Relaxed surfaces of BiSc3S6 (Ia-3)

Miller indices refer to the conventional cell with roughly a = 12.2 Å. A slab's termination, or an adsorbate's site, needn't be the most stable one. Unless it was free, the lattice is the bulk crystal's, which may come from another functional.

A (111) slab (12 Bi, 72 S and 36 Sc atoms), relaxed in r2SCAN:
120
Lattice="17.3247 0 0 8.6623 15.0036 0 0 0 24.6522" pbc="T T F"
S 17.444 2.489 7.457
S 10.759 13.656 7.457
S 23.772 13.862 7.457
S 4.398 2.075 7.866
S 13.329 2.771 7.866
S 8.26 10.158 7.866
S 8.442 2.79 8.137
S 10.688 5.916 8.137
S 15.085 5.907 8.119
S 6.858 6.298 8.137
S 21.991 10.11 8.119
S 14.898 13.99 8.119
Bi 0 0 8.528
Bi 8.529 0.163 8.648
Bi 12.918 7.305 8.648
Bi 4.539 7.535 8.648
Sc 10.97 3.329 8.67
Sc 6.06 3.838 8.67
Sc 8.956 7.836 8.67
Sc 13.568 0.404 8.772
Sc 2.228 3.051 8.772
Sc 10.191 11.549 8.772
Sc 15.605 3.535 8.963
Sc 23.785 11.747 8.963
Sc 12.584 14.725 8.963
Sc 16.843 7.283 9.344
S 19.07 8.47 9.281
S 15.125 9.257 9.281
Sc 19.92 10.945 9.344
Sc 15.21 11.779 9.344
S 17.779 12.28 9.281
S 11.187 0.926 9.586
S 3.87 4.852 9.586
S 17.803 4.883 9.628
S 10.929 9.226 9.586
S 12.653 12.148 9.628
S 21.519 12.976 9.628
S 2.047 1.084 10.228
S 15.363 1.231 10.228
S 8.578 12.689 10.228
S 6.597 3.639 11.085
S 10.874 3.894 11.085
S 8.515 7.471 11.085
S 8.265 0.178 11.266
S 13.039 7.069 11.266
S 4.684 7.757 11.266
S 4.79 0.109 11.584
S 14.835 4.094 11.584
S 6.362 10.801 11.584
S 16.883 7.669 11.798
S 19.566 10.787 11.798
S 15.524 11.551 11.798
Sc 19.452 8.193 11.908
Sc 14.694 9.064 11.908
Sc 17.828 12.75 11.908
Sc 10.512 1.425 11.956
Sc 4.64 5.187 11.956
Sc 10.834 8.391 11.956
Bi 8.662 5.001 12.326
Bi 17.325 5.001 12.326
Bi 12.994 12.503 12.326
Bi 21.656 12.503 12.326
Sc 2.631 0.938 12.744
Sc 6.49 1.611 12.696
Sc 15.197 1.809 12.744
Sc 12.684 4.815 12.696
Sc 6.812 8.577 12.696
Sc 8.159 12.256 12.744
S 17.766 2.334 12.854
S 10.463 13.455 12.854
S 23.745 14.219 12.854
S 19.814 5.909 13.068
S 12.535 9.893 13.068
S 19.625 14.205 13.068
S 12.641 2.245 13.386
S 4.286 2.934 13.386
S 9.06 9.825 13.386
S 8.809 2.532 13.567
S 6.45 6.109 13.567
S 10.727 6.363 13.567
S 19.286 8.772 14.424
S 15.278 8.919 14.424
S 17.409 12.317 14.424
S 16.847 5.119 15.024
S 21.793 12.03 15.024
S 13.334 12.858 15.024
S 6.395 0.777 15.066
S 13.454 5.15 15.066
S 6.137 9.077 15.066
Sc 17.806 2.719 15.308
Sc 10.777 13.227 15.308
Sc 23.392 14.061 15.308
S 2.2 0.746 15.371
S 15.579 1.532 15.371
S 8.208 12.726 15.371
Sc 19.044 6.467 15.689
Sc 13.403 10.281 15.689
Sc 19.526 13.259 15.689
Sc 15.097 6.951 15.881
Sc 21.081 9.599 15.881
Sc 15.796 13.457 15.881
Sc 8.368 2.166 15.982
Bi 12.785 2.467 16.004
Bi 4.406 2.698 16.004
Sc 11.264 6.164 15.982
Sc 6.354 6.673 15.982
Bi 8.795 9.839 16.004
Bi 17.325 10.002 16.124
S 10.467 3.705 16.515
S 6.637 4.087 16.515
S 19.564 4.095 16.533
S 8.883 7.212 16.515
S 11.089 11.016 16.533
S 21.32 14.896 16.533
S 21.32 7.231 16.786
S 12.927 7.928 16.786
S 17.727 14.849 16.786
S 17.206 7.513 17.195
S 19.54 11.144 17.195
S 15.228 11.35 17.195

A (110) slab (8 Bi, 48 S and 24 Sc atoms), relaxed in r2SCAN with the first 40 atoms held:
80
Lattice="10.6092 0 0 -3.5364 10.0024 0 0 0 30.9071" pbc="T T F"
Sc -1.442 8.521 11.781
S 4.697 6.474 11.864
S 7.501 3.715 12.05
S -0.428 6.12 12.147
Sc 9.167 1.712 12.181
S 2.376 4.137 12.215
Sc 2.095 6.713 12.181
S 1.002 0.809 12.312
S 1.002 9.087 12.498
Sc 4.978 3.982 12.581
S 8.075 0.107 13.898
Sc 8.514 5.232 13.947
S -2.591 7.817 13.995
S 4.482 2.039 14.25
Bi 1.768 2.501 14.347
Bi 5.305 7.502 14.347
S -0.946 2.962 14.444
S 2.591 7.187 14.698
Sc 2.095 9.772 14.746
S 6.071 4.894 14.795
Sc 9.167 1.019 16.112
S -1.002 5.917 16.195
S 2.535 4.193 16.381
S 1.16 0.865 16.478
Sc 4.978 3.289 16.512
Sc -2.095 8.29 16.512
S 0.428 8.884 16.546
S 6.644 1.287 16.644
S 5.912 8.53 16.829
Sc 1.442 6.482 16.912
S 6.127 4.855 18.23
S 9.449 2.337 18.327
Sc 1.442 2.731 18.278
S 3.108 7.597 18.581
Bi 5.305 0 18.678
Bi -1.768 5.001 18.678
S 3.965 2.405 18.775
S -2.376 7.665 19.029
S 0.946 5.148 19.126
Sc 5.631 7.271 19.078
S 5.907 0.939 7.485
S 6.118 9.192 7.627
S 4.566 5.83 7.684
S -0.444 6.455 7.762
S 7.508 3.661 7.941
Sc 2.093 5.662 7.934
S 2.38 3.263 8.046
Sc 5.016 3.295 8.142
Sc -2.24 8.226 8.203
Sc 8.333 1.26 8.367
Sc 4.965 7.634 9.466
S -1.02 9.863 9.508
S 2.375 7.297 9.716
Bi -1.712 4.901 9.804
S -0.465 2.495 9.876
Bi 1.737 9.997 9.911
S 7.426 7.276 10.214
Sc 2.032 2.289 10.404
S 7.94 0.036 10.498
S 4.658 2.561 10.483
Sc 5.587 3.398 20.485
S 1.147 1.463 20.609
S 0.369 8.655 20.622
S 6.684 1.08 20.74
Sc 2.09 6.758 20.94
Sc 9.154 1.738 20.97
S 8.014 4.044 21.058
S 4.594 5.848 21.072
S 5.977 9.056 21.09
Sc -2.029 8.814 21.465
Sc 4.836 0.157 22.414
S 4.516 2.681 22.629
S 1.051 5.157 22.568
Bi 1.836 2.42 22.932
Sc -1.262 4.739 22.965
S 8.078 6.885 23.006
Bi 5.287 7.447 22.966
S 2.719 8.214 23.001
S 9.581 2.294 23.393
S -0.964 9.894 23.494
